Relaxed structures from a DFT study of CH3NCH2 adsorbed on Mo/Si-terminated tetragonal MoSi2(110)

They can include metastable forms and reference structures, such as a clean host or a free molecule. Learned potentials proposed many of the starting structures, and made any amorphous part.

A slab (C2H5Mo28NSi56), relaxed in rev-vdW-DF2 with the first 42 atoms held:
92
Lattice="12.0174 0 0 -6.0044 10.4182 0 0 0 25" pbc="T T F"
Si 10.746 0.245 6
Mo 8.155 0.744 6
Si 5.564 1.243 6
Si 3.021 1.733 6
Mo 0.43 2.232 6
Si 9.857 2.732 6
Si 7.314 3.222 6
Mo 4.723 3.721 6
Si 2.132 4.22 6
Si -0.411 4.71 6
Mo -3.002 5.209 6
Si 6.424 5.708 6
Si 3.881 6.198 6
Mo 1.29 6.697 6
Si -1.301 7.197 6
Si -3.844 7.686 6
Mo 5.583 8.186 6
Si 2.992 8.685 6
Si 0.449 9.175 6
Mo -2.142 9.674 6
Si -4.733 10.173 6
Mo 0 0 8.274
Si 9.426 0.499 8.274
Si 6.884 0.989 8.274
Mo 4.293 1.488 8.274
Si 1.702 1.988 8.274
Si -0.841 2.477 8.274
Mo 8.585 2.977 8.274
Si 5.994 3.476 8.274
Si 3.451 3.966 8.274
Mo 0.86 4.465 8.274
Si -1.731 4.964 8.274
Si 7.744 5.454 8.274
Mo 5.153 5.953 8.274
Si 2.562 6.452 8.274
Si 0.019 6.942 8.274
Mo -2.572 7.441 8.274
Si 6.854 7.941 8.274
Si 4.312 8.431 8.274
Mo 1.721 8.93 8.274
Si -0.871 9.429 8.274
Si -3.413 9.919 8.274
Mo 8.155 0.738 10.509
Mo 0.436 2.225 10.504
Mo 4.732 3.719 10.524
Si -0.389 4.699 10.529
Si 6.403 5.722 10.529
Mo 1.282 6.697 10.526
Mo 5.576 8.193 10.504
Mo -2.142 9.685 10.502
Si 10.739 0.245 10.558
Si 5.568 1.242 10.561
Si 3.028 1.735 10.568
Si 9.856 2.714 10.576
Si 7.316 3.213 10.592
Si 2.148 4.213 10.56
Mo -3.003 5.213 10.613
Si 3.866 6.203 10.563
Si -1.306 7.209 10.608
Si -3.835 7.704 10.582
Si 2.986 8.683 10.572
Si 0.445 9.175 10.558
Si -4.726 10.174 10.555
Mo 0.001 -0.001 12.695
Mo 4.308 1.476 12.717
Mo 0.889 4.429 12.693
Mo 5.127 5.979 12.697
Mo 1.7 8.933 12.716
Si 9.402 0.479 12.819
Si 6.916 1.002 12.798
Si 1.689 1.966 12.814
Si -0.782 2.438 12.807
Mo 8.598 2.933 12.759
Si 3.498 3.966 12.838
Si -1.58 4.887 12.783
Si 7.572 5.479 12.803
Si 2.51 6.441 12.849
Mo -2.595 7.474 12.792
Si 6.797 7.975 12.777
Si 4.326 8.444 12.827
Si -0.906 9.399 12.784
Si -3.393 9.931 12.81
Si 5.971 3.482 12.88
Si 0.041 6.912 12.883
N 8.561 5.911 14.306
C -2.557 4.764 14.45
H 8.876 3.817 14.743
H -1.823 4.876 15.27
H 7.18 7.12 15.359
C 7.918 6.33 15.56
H 7.404 5.476 16.036
H -3.338 6.723 16.253

A slab (C2H5Mo28NSi56), relaxed in rev-vdW-DF2 with the first 42 atoms held:
92
Lattice="12.0174 0 0 -6.0044 10.4182 0 0 0 25" pbc="T T F"
Si 10.746 0.245 6
Mo 8.155 0.744 6
Si 5.564 1.243 6
Si 3.021 1.733 6
Mo 0.43 2.232 6
Si 9.857 2.732 6
Si 7.314 3.222 6
Mo 4.723 3.721 6
Si 2.132 4.22 6
Si -0.411 4.71 6
Mo -3.002 5.209 6
Si 6.424 5.708 6
Si 3.881 6.198 6
Mo 1.29 6.697 6
Si -1.301 7.197 6
Si -3.844 7.686 6
Mo 5.583 8.186 6
Si 2.992 8.685 6
Si 0.449 9.175 6
Mo -2.142 9.674 6
Si -4.733 10.173 6
Mo 0 0 8.274
Si 9.426 0.499 8.274
Si 6.884 0.989 8.274
Mo 4.293 1.488 8.274
Si 1.702 1.988 8.274
Si -0.841 2.477 8.274
Mo 8.585 2.977 8.274
Si 5.994 3.476 8.274
Si 3.451 3.966 8.274
Mo 0.86 4.465 8.274
Si -1.731 4.964 8.274
Si 7.744 5.454 8.274
Mo 5.153 5.953 8.274
Si 2.562 6.452 8.274
Si 0.019 6.942 8.274
Mo -2.572 7.441 8.274
Si 6.854 7.941 8.274
Si 4.312 8.431 8.274
Mo 1.721 8.93 8.274
Si -0.871 9.429 8.274
Si -3.413 9.919 8.274
Mo 8.153 0.744 10.517
Mo 0.428 2.219 10.533
Mo 4.721 3.719 10.514
Mo -3.003 5.209 10.51
Mo 1.291 6.699 10.514
Mo 5.587 8.2 10.534
Mo -2.139 9.674 10.515
Si 10.748 0.245 10.58
Si 5.565 1.244 10.571
Si 3.021 1.735 10.571
Si 9.856 2.733 10.569
Si 7.312 3.223 10.567
Si 2.131 4.221 10.568
Si -0.411 4.712 10.564
Si 6.424 5.706 10.565
Si 3.881 6.197 10.567
Si -1.299 7.195 10.567
Si -3.843 7.685 10.567
Si 2.991 8.683 10.57
Si 0.448 9.174 10.572
Si -4.733 10.174 10.577
Mo 4.293 1.49 12.721
Mo 8.585 2.982 12.718
Mo 0.857 4.468 12.716
Mo 5.151 5.948 12.715
Mo -2.572 7.438 12.716
Mo 1.72 8.925 12.723
Si 9.378 0.499 12.797
Si 6.905 0.988 12.839
Si 1.678 2.011 12.841
Si -0.82 2.507 12.823
Si 5.972 3.478 12.82
Si 3.471 3.961 12.827
Si -1.754 4.966 12.82
Si 7.766 5.453 12.823
Si 2.54 6.453 12.825
Si 0.04 6.94 12.82
Si 6.831 7.909 12.821
Si 4.331 8.407 12.834
Si -0.895 9.429 12.84
Si -3.371 9.917 12.796
Mo 6.01 10.416 12.816
N 11.953 0.024 15.075
H 10.112 0.93 15.333
H 1.994 0.008 15.518
H -4.793 8.833 15.543
C 10.999 0.495 15.801
C -4.926 9.891 15.813
H 11.057 0.471 16.896
H -5.069 9.98 16.901

A slab (C2H5Mo28NSi56), relaxed in rev-vdW-DF2 with the first 42 atoms held:
92
Lattice="12.0174 0 0 -6.0044 10.4182 0 0 0 25" pbc="T T F"
Si 10.746 0.245 6
Mo 8.155 0.744 6
Si 5.564 1.243 6
Si 3.021 1.733 6
Mo 0.43 2.232 6
Si 9.857 2.732 6
Si 7.314 3.222 6
Mo 4.723 3.721 6
Si 2.132 4.22 6
Si -0.411 4.71 6
Mo -3.002 5.209 6
Si 6.424 5.708 6
Si 3.881 6.198 6
Mo 1.29 6.697 6
Si -1.301 7.197 6
Si -3.844 7.686 6
Mo 5.583 8.186 6
Si 2.992 8.685 6
Si 0.449 9.175 6
Mo -2.142 9.674 6
Si -4.733 10.173 6
Mo 0 0 8.274
Si 9.426 0.499 8.274
Si 6.884 0.989 8.274
Mo 4.293 1.488 8.274
Si 1.702 1.988 8.274
Si -0.841 2.477 8.274
Mo 8.585 2.977 8.274
Si 5.994 3.476 8.274
Si 3.451 3.966 8.274
Mo 0.86 4.465 8.274
Si -1.731 4.964 8.274
Si 7.744 5.454 8.274
Mo 5.153 5.953 8.274
Si 2.562 6.452 8.274
Si 0.019 6.942 8.274
Mo -2.572 7.441 8.274
Si 6.854 7.941 8.274
Si 4.312 8.431 8.274
Mo 1.721 8.93 8.274
Si -0.871 9.429 8.274
Si -3.413 9.919 8.274
Mo 8.157 0.745 10.502
Mo 0.425 2.236 10.527
Mo 4.709 3.718 10.515
Mo 9.006 5.209 10.527
Mo 1.298 6.698 10.528
Mo 5.592 8.191 10.507
Mo -2.136 9.669 10.524
Si 10.747 0.244 10.571
Si 5.562 1.246 10.572
Si 3.018 1.727 10.567
Si 9.851 2.731 10.572
Si 7.296 3.214 10.553
Si 2.13 4.223 10.577
Si -0.413 4.724 10.583
Si 6.423 5.706 10.554
Si 3.878 6.203 10.558
Si -1.309 7.183 10.602
Si -3.843 7.683 10.579
Si 3.009 8.694 10.55
Si 0.454 9.181 10.568
Si -4.73 10.179 10.561
Mo 0.024 0.003 12.72
Mo 4.274 1.475 12.725
Mo 8.526 2.956 12.703
Mo 0.822 4.472 12.747
Mo 5.152 5.958 12.692
Mo 1.778 8.955 12.698
Si 9.414 0.542 12.811
Si 6.894 0.945 12.807
Si 1.686 2.048 12.812
Si 5.945 3.492 12.828
Si 7.696 5.428 12.809
Si 2.605 6.486 12.835
Si 0.124 7.101 12.823
Mo -2.548 7.434 12.782
Si 6.832 7.93 12.827
Si 4.363 8.419 12.82
Si -3.397 9.86 12.797
Si -0.824 2.45 12.864
Si 3.477 3.974 12.856
Si -1.828 4.765 12.873
Si -0.877 9.442 12.86
N -1.678 5.885 14.328
C -0.224 6.095 14.453
H 0.324 5.128 14.751
H 0.042 6.781 15.277
H 8.626 5.378 15.459
C -2.337 5.639 15.619
H -1.842 4.805 16.15
H -2.279 6.546 16.243
